Relaxed structures: P4/nmm TmOI(001) on P63mc ZnO(11-20)

2 cells of TmOI(001) on 1 of ZnO(11-20), with [1-10] along [0001]; the film is strained by +2.7% and −4.5% in the plane and +1.3% along its normal. The learned potential PET-MAD placed the film on the substrate, for up to three pairs of terminations. DFT then relaxed up to 6 Å on each side of the interface, with the rest of the substrate held and the rest of the film rigid, and the same atoms of each slab alone.

The interface (8 I, 36 O, 8 Tm and 28 Zn atoms), relaxed in r2SCAN+rVV10:
80
Lattice="5.2019 0 0 0 5.5981 0 0 0 53.76" pbc="T T F"
O 3.242 0.98 7.413
O 0.642 4.628 7.415
Zn 5.065 0.711 7.658
Zn 2.465 4.895 7.661
O 0.631 1.843 9.034
Zn 2.601 1.911 8.983
Zn 0 3.692 8.982
O 3.232 3.761 9.033
O 3.218 0.95 10.631
O 0.618 4.651 10.632
Zn 5.193 0.916 10.664
Zn 2.592 4.683 10.666
O 0.627 1.866 12.253
Zn 2.603 1.866 12.253
Zn 0.002 3.732 12.253
O 3.228 3.732 12.253
Zn 0.002 0.933 13.869
O 3.228 0.933 13.869
O 0.627 4.665 13.869
Zn 2.603 4.665 13.869
O 0.627 1.866 15.485
Zn 2.603 1.866 15.485
Zn 0.002 3.732 15.485
O 3.228 3.732 15.485
Zn 0.002 0.933 17.101
O 3.228 0.933 17.101
O 0.627 4.665 17.101
Zn 2.603 4.665 17.101
O 0.627 1.866 18.717
Zn 2.603 1.866 18.717
Zn 0.002 3.732 18.717
O 3.228 3.732 18.717
Zn 0.002 0.933 20.334
O 3.228 0.933 20.334
O 0.627 4.665 20.334
Zn 2.603 4.665 20.334
O 0.627 1.866 21.95
Zn 2.603 1.866 21.95
Zn 0.002 3.732 21.95
O 3.228 3.732 21.95
Zn 0.011 0.929 23.567
O 3.238 0.932 23.556
O 0.637 4.664 23.557
Zn 2.611 4.667 23.568
O 0.637 1.849 25.184
Zn 2.611 1.881 25.152
Zn 0.01 3.713 25.152
O 3.238 3.745 25.184
Zn 0.022 0.892 26.828
O 3.252 0.956 26.779
O 0.651 4.637 26.78
Zn 2.623 4.701 26.828
Zn 2.509 2.055 28.193
Zn 5.11 3.537 28.193
O 0.661 1.814 28.401
O 3.262 3.778 28.401
I 3.425 1.369 30.934
I 0.824 4.227 30.934
Tm 0.832 1.401 32.809
Tm 3.432 4.202 32.809
O 2.129 0.001 33.884
O 4.73 0.003 33.884
O 2.129 2.802 33.879
O 4.73 2.8 33.879
Tm 3.43 1.402 34.954
Tm 0.829 4.2 34.954
I 0.828 1.4 36.853
I 3.429 4.199 36.853
I 3.428 1.401 40.14
I 0.827 4.2 40.14
Tm 0.828 1.403 42.051
Tm 3.429 4.202 42.051
O 2.13 0.003 43.175
O 4.731 0.003 43.175
O 2.13 2.802 43.175
O 4.731 2.802 43.175
Tm 3.431 1.405 44.304
Tm 0.83 4.204 44.304
I 0.829 1.398 46.245
I 3.43 4.198 46.245

The strained slab of P4/nmm TmOI(001) alone (8 I, 8 O and 8 Tm atoms), relaxed in r2SCAN+rVV10:
24
Lattice="5.2019 0 0 0 5.5981 0 0 0 28.8" pbc="T T F"
I 3.433 1.399 6.805
I 0.832 4.198 6.805
Tm 0.832 1.401 8.712
Tm 3.433 4.201 8.712
O 2.133 0.002 9.784
O 4.734 0.002 9.784
O 2.133 2.801 9.784
O 4.734 2.801 9.784
Tm 3.433 1.401 10.857
Tm 0.832 4.2 10.857
I 0.832 1.399 12.766
I 3.433 4.198 12.766
I 3.431 1.4 16.053
I 0.83 4.199 16.053
Tm 0.832 1.402 17.964
Tm 3.433 4.201 17.964
O 2.133 0.002 19.088
O 4.734 0.002 19.088
O 2.133 2.801 19.088
O 4.734 2.801 19.088
Tm 3.434 1.403 20.218
Tm 0.833 4.202 20.218
I 0.832 1.397 22.158
I 3.433 4.196 22.158
